Relaxed structures: Fm-3m Pb(111) on P63/mmc Sc2O2S(0001)

1 cell of Pb(111) on 1 of Sc2O2S(0001), with [01-1] along [11-20]; the film is strained by +0.5% and +0.5% in the plane and −0.5% along its normal. The learned potential PET-MAD placed the film on the substrate, for up to three pairs of terminations. DFT then relaxed up to 6 Å on each side of the interface, with the rest of the substrate held and the rest of the film rigid, and the same atoms of each slab alone.

The interface (6 O, 5 Pb, 3 S and 6 Sc atoms), relaxed in r2SCAN+rVV10:
20
Lattice="3.5274 0 0 -1.7637 3.0548 0 0 0 44.8" pbc="T T F"
O -0.003 2.038 6.713
Sc 1.759 1.018 7.29
S 1.76 3.054 9.073
Sc 1.76 1.016 10.861
O -0.004 2.036 11.377
O 1.764 1.018 13.007
Sc 0 2.036 13.531
S 0 0 15.323
Sc 0 2.036 17.116
O 1.764 1.018 17.64
O 0 2.036 19.265
Sc 1.764 1.018 19.786
S 3.527 0 21.576
Sc 1.762 1.018 23.363
O -0.002 2.037 23.911
Pb 0.134 1.927 26.834
Pb -1.723 2.987 29.58
Pb 1.654 1.034 32.359
Pb -0.11 2.054 35.267
Pb 3.422 0.026 38.005

The slab of P63/mmc Sc2O2S(0001) alone (6 O, 3 S and 6 Sc atoms), relaxed in r2SCAN+rVV10:
15
Lattice="3.5274 0 0 -1.7637 3.0548 0 0 0 30.24" pbc="T T F"
O -0.003 2.038 6.51
Sc 1.759 1.018 7.086
S 1.76 3.054 8.87
Sc 1.76 1.016 10.658
O -0.004 2.036 11.173
O 1.764 1.018 12.804
Sc 0 2.036 13.328
S 0 0 15.12
Sc 0 2.036 16.913
O 1.764 1.018 17.436
O 0 2.036 19.066
Sc 1.763 1.019 19.582
S 1.763 3.054 21.371
Sc 1.764 1.018 23.154
O 0 2.036 23.73

The strained slab of Fm-3m Pb(111) alone (5 Pb atoms), relaxed in r2SCAN+rVV10:
5
Lattice="3.5274 0 0 -1.7637 3.0548 0 0 0 25.6" pbc="T T F"
Pb 0.137 1.908 7.295
Pb -1.693 2.959 9.943
Pb 1.774 0.945 12.788
Pb 0.01 1.966 15.696
Pb 1.778 2.992 18.434
